Relaxed structures from a DFT study of WO2(C2H5)Cl adsorbed on W(110)

They can include metastable forms and reference structures, such as a clean host or a free molecule. Learned potentials proposed many of the starting structures, and made any amorphous part.

A slab (C2ClH5O2W65), relaxed in rev-vdW-DF2 with the first 32 atoms held:
75
Lattice="10.9878 0 0 -3.6626 10.3594 0 0 0 25" pbc="T T F"
W 0 0 6
W 2.747 0 6
W 5.494 0 6
W 8.241 0 6
W -0.916 2.59 6
W 1.831 2.59 6
W 4.578 2.59 6
W 7.325 2.59 6
W -1.831 5.18 6
W 0.916 5.18 6
W 3.663 5.18 6
W 6.41 5.18 6
W -2.747 7.769 6
W 0 7.769 6
W 2.747 7.769 6
W 5.494 7.769 6
W 0.916 1.295 8.243
W 3.663 1.295 8.243
W 6.41 1.295 8.243
W 9.156 1.295 8.243
W 0 3.885 8.243
W 2.747 3.885 8.243
W 5.494 3.885 8.243
W 8.241 3.885 8.243
W -0.916 6.475 8.243
W 1.831 6.475 8.243
W 4.578 6.475 8.243
W 7.325 6.475 8.243
W -1.831 9.064 8.243
W 0.916 9.064 8.243
W 3.663 9.064 8.243
W 6.41 9.064 8.243
W 5.516 7.797 10.446
W 0.001 0.001 10.49
W 5.493 0.005 10.482
W 8.234 0.009 10.487
W 1.818 2.57 10.457
W 4.557 2.609 10.498
W 7.306 2.602 10.495
W 10.061 2.59 10.487
W -1.829 5.18 10.485
W 0.936 5.165 10.506
W 3.649 5.177 10.506
W 6.402 5.192 10.483
W -2.736 7.766 10.486
W 0.021 7.752 10.5
W 2.759 7.772 10.488
W -0.911 10.35 10.483
W 0.895 1.269 12.625
W 3.652 1.264 12.63
W 6.403 1.295 12.643
W -0.026 3.868 12.63
W 8.238 3.891 12.643
W 4.611 6.516 12.65
W 7.344 6.485 12.642
W 0.92 9.068 12.644
W 3.666 9.088 12.646
W 6.404 9.055 12.632
W 9.145 1.296 12.654
W -0.92 6.473 12.656
W -1.825 9.054 12.656
W 2.708 3.786 12.782
W 5.511 3.922 12.775
W 1.826 6.54 12.869
O 2.759 3.841 14.711
W 3.658 5.536 14.847
O 2.044 6.459 14.848
Cl 5.63 3.891 15.251
H 4.273 7.682 16.302
C 4.599 6.633 16.428
H 5.699 6.627 16.374
H 2.999 6.06 17.829
C 4.099 6.055 17.762
H 4.439 5.019 17.912
H 4.473 6.646 18.614

A slab (C2ClH5O2W65), relaxed in rev-vdW-DF2 with the first 32 atoms held:
75
Lattice="10.9878 0 0 -3.6626 10.3594 0 0 0 25" pbc="T T F"
W 0 0 6
W 2.747 0 6
W 5.494 0 6
W 8.241 0 6
W -0.916 2.59 6
W 1.831 2.59 6
W 4.578 2.59 6
W 7.325 2.59 6
W -1.831 5.18 6
W 0.916 5.18 6
W 3.663 5.18 6
W 6.41 5.18 6
W -2.747 7.769 6
W 0 7.769 6
W 2.747 7.769 6
W 5.494 7.769 6
W 0.916 1.295 8.243
W 3.663 1.295 8.243
W 6.41 1.295 8.243
W 9.156 1.295 8.243
W 0 3.885 8.243
W 2.747 3.885 8.243
W 5.494 3.885 8.243
W 8.241 3.885 8.243
W -0.916 6.475 8.243
W 1.831 6.475 8.243
W 4.578 6.475 8.243
W 7.325 6.475 8.243
W -1.831 9.064 8.243
W 0.916 9.064 8.243
W 3.663 9.064 8.243
W 6.41 9.064 8.243
W 1.815 2.567 10.449
W 5.5 0 10.499
W 8.23 0.011 10.485
W 4.569 2.593 10.501
W 7.31 2.596 10.501
W 10.065 2.592 10.492
W -1.83 5.178 10.479
W 0.92 5.18 10.488
W 3.662 5.189 10.501
W 6.41 5.163 10.494
W -2.744 7.761 10.49
W 0.01 7.764 10.493
W 2.76 7.771 10.515
W 5.495 7.788 10.467
W -0.914 10.354 10.485
W 7.32 10.355 10.494
W 0.918 1.304 12.633
W -0.022 3.877 12.64
W -0.922 6.475 12.649
W 4.66 6.455 12.635
W 7.37 6.495 12.635
W 0.848 9.116 12.643
W 6.42 9.085 12.624
W 3.663 1.3 12.656
W 6.401 1.295 12.665
W 9.136 1.282 12.657
W 2.706 3.854 12.663
W 8.248 3.883 12.654
W 3.646 9.041 12.729
W -1.834 9.075 12.663
W 5.525 3.889 12.795
W 1.758 6.487 12.812
O 3.42 7.418 13.997
O 5.275 5.22 14.404
W 3.35 5.259 14.694
Cl 1.2 6.197 15.368
H 3.935 2.806 15.868
C 3.259 3.647 16.07
H 2.246 3.25 16.223
H 3.816 5.625 16.972
C 3.748 4.532 17.233
H 4.764 4.264 17.55
H 3.065 4.516 18.093

A slab (C2ClH5O2W65), relaxed in rev-vdW-DF2 with the first 32 atoms held:
75
Lattice="10.9878 0 0 -3.6626 10.3594 0 0 0 25" pbc="T T F"
W 0 0 6
W 2.747 0 6
W 5.494 0 6
W 8.241 0 6
W -0.916 2.59 6
W 1.831 2.59 6
W 4.578 2.59 6
W 7.325 2.59 6
W -1.831 5.18 6
W 0.916 5.18 6
W 3.663 5.18 6
W 6.41 5.18 6
W -2.747 7.769 6
W 0 7.769 6
W 2.747 7.769 6
W 5.494 7.769 6
W 0.916 1.295 8.243
W 3.663 1.295 8.243
W 6.41 1.295 8.243
W 9.156 1.295 8.243
W 0 3.885 8.243
W 2.747 3.885 8.243
W 5.494 3.885 8.243
W 8.241 3.885 8.243
W -0.916 6.475 8.243
W 1.831 6.475 8.243
W 4.578 6.475 8.243
W 7.325 6.475 8.243
W -1.831 9.064 8.243
W 0.916 9.064 8.243
W 3.663 9.064 8.243
W 6.41 9.064 8.243
W 5.497 0.001 10.497
W 8.23 0.013 10.489
W 10.973 0.012 10.491
W 1.83 2.575 10.515
W 4.576 2.591 10.506
W 7.318 2.6 10.505
W 10.067 2.589 10.502
W -1.822 5.179 10.492
W 0.925 5.172 10.489
W 3.675 5.176 10.483
W 6.431 5.207 10.456
W -2.748 7.775 10.495
W 0.006 7.764 10.49
W 2.75 7.767 10.478
W 5.489 7.785 10.481
W -0.939 10.344 10.465
W 3.664 1.203 12.643
W 7.327 6.512 12.614
W 0.897 8.992 12.637
W 3.657 9.044 12.646
W -1.846 9.056 12.631
W 6.394 1.236 12.741
W 0.934 1.331 12.744
W 9.146 1.301 12.657
W -0.066 3.935 12.653
W 2.73 3.891 12.748
W 8.243 3.874 12.697
W 5.528 4.005 12.672
W 1.838 6.436 12.655
W -0.92 6.481 12.666
W 4.565 6.506 12.651
W 6.402 9.098 12.652
O 2.407 2.129 14.083
O 5.048 1.098 14.341
W 4.32 2.898 14.662
Cl 6.547 3.791 15.165
H 1.404 4.476 15.815
C 3.449 3.92 16.318
H 3.835 4.957 16.301
H 1.541 2.873 16.563
C 1.944 3.897 16.583
H 3.995 3.412 17.149
H 1.695 4.336 17.563

A slab (C2ClH5O2W65), relaxed in rev-vdW-DF2 with the first 32 atoms held:
75
Lattice="10.9878 0 0 -3.6626 10.3594 0 0 0 25" pbc="T T F"
W 0 0 6
W 2.747 0 6
W 5.494 0 6
W 8.241 0 6
W -0.916 2.59 6
W 1.831 2.59 6
W 4.578 2.59 6
W 7.325 2.59 6
W -1.831 5.18 6
W 0.916 5.18 6
W 3.663 5.18 6
W 6.41 5.18 6
W -2.747 7.769 6
W 0 7.769 6
W 2.747 7.769 6
W 5.494 7.769 6
W 0.916 1.295 8.243
W 3.663 1.295 8.243
W 6.41 1.295 8.243
W 9.156 1.295 8.243
W 0 3.885 8.243
W 2.747 3.885 8.243
W 5.494 3.885 8.243
W 8.241 3.885 8.243
W -0.916 6.475 8.243
W 1.831 6.475 8.243
W 4.578 6.475 8.243
W 7.325 6.475 8.243
W -1.831 9.064 8.243
W 0.916 9.064 8.243
W 3.663 9.064 8.243
W 6.41 9.064 8.243
W 7.292 2.558 10.446
W 2.752 0.009 10.5
W 10.983 0.003 10.476
W -0.911 2.592 10.471
W 1.827 2.601 10.488
W 4.572 2.591 10.497
W -1.818 5.211 10.487
W 0.909 5.19 10.502
W 3.683 5.169 10.522
W 6.417 5.168 10.511
W -2.724 7.785 10.471
W 0.014 7.769 10.498
W 2.744 7.764 10.484
W 5.499 7.755 10.501
W 1.83 10.348 10.498
W 4.579 10.351 10.48
W 0.909 1.299 12.648
W 3.668 1.305 12.646
W 6.416 1.272 12.628
W 8.276 3.768 12.592
W -1.829 9.108 12.622
W 6.413 9.109 12.645
W 9.173 1.253 12.655
W 0.014 3.863 12.692
W 2.734 3.877 12.658
W 1.811 6.471 12.662
W 4.521 6.518 12.696
W 7.342 6.575 12.691
W 0.908 9.046 12.658
W 3.671 9.038 12.658
W 5.489 3.853 12.826
W -0.95 6.448 12.769
O 5.873 5.732 14.007
O 8.69 6.435 14.436
W 7.675 4.786 14.714
H -0.076 3.542 14.983
Cl 5.886 3.211 15.355
H -0.111 5.182 15.728
C -0.406 4.134 15.881
C 9.083 3.972 16.105
H 8.833 2.909 16.27
H 0.206 3.723 16.702
H 8.8 4.497 17.047

A slab (C2ClH5O2W65), relaxed in rev-vdW-DF2 with the first 32 atoms held:
75
Lattice="10.9878 0 0 -3.6626 10.3594 0 0 0 25" pbc="T T F"
W 0 0 6
W 2.747 0 6
W 5.494 0 6
W 8.241 0 6
W -0.916 2.59 6
W 1.831 2.59 6
W 4.578 2.59 6
W 7.325 2.59 6
W -1.831 5.18 6
W 0.916 5.18 6
W 3.663 5.18 6
W 6.41 5.18 6
W -2.747 7.769 6
W 0 7.769 6
W 2.747 7.769 6
W 5.494 7.769 6
W 0.916 1.295 8.243
W 3.663 1.295 8.243
W 6.41 1.295 8.243
W 9.156 1.295 8.243
W 0 3.885 8.243
W 2.747 3.885 8.243
W 5.494 3.885 8.243
W 8.241 3.885 8.243
W -0.916 6.475 8.243
W 1.831 6.475 8.243
W 4.578 6.475 8.243
W 7.325 6.475 8.243
W -1.831 9.064 8.243
W 0.916 9.064 8.243
W 3.663 9.064 8.243
W 6.41 9.064 8.243
W 8.232 0.015 10.502
W 10.979 0.019 10.477
W -0.914 2.585 10.492
W 1.831 2.588 10.509
W 4.593 2.583 10.487
W 7.32 2.598 10.498
W 0.918 5.18 10.488
W 3.657 5.178 10.476
W 6.412 5.21 10.47
W 9.151 5.182 10.485
W 0.002 7.766 10.482
W 2.75 7.766 10.488
W 5.492 7.777 10.505
W 8.229 7.776 10.505
W -0.944 10.341 10.461
W 1.845 10.355 10.483
W 3.685 1.195 12.589
W -0.07 3.944 12.642
W 0.915 9.045 12.647
W -1.83 9.069 12.624
W 3.61 9.101 12.65
W 0.936 1.344 12.747
W 9.187 1.312 12.655
W 2.702 3.921 12.73
W 5.452 3.882 12.684
W 8.218 3.889 12.65
W 7.361 6.433 12.664
W -0.928 6.494 12.663
W 1.831 6.457 12.663
W 4.513 6.481 12.68
W 6.409 9.127 12.685
W 6.467 1.285 12.898
O 2.473 2.234 14.009
Cl 6.057 7.361 14.568
W 4.56 2.469 14.662
O 6.116 1.511 14.891
H 3.023 4.425 15.984
C 3.753 3.65 16.267
H 4.611 4.172 16.733
H 2.207 2.192 16.808
C 3.128 2.623 17.228
H 3.809 1.785 17.461
H 2.868 3.084 18.196
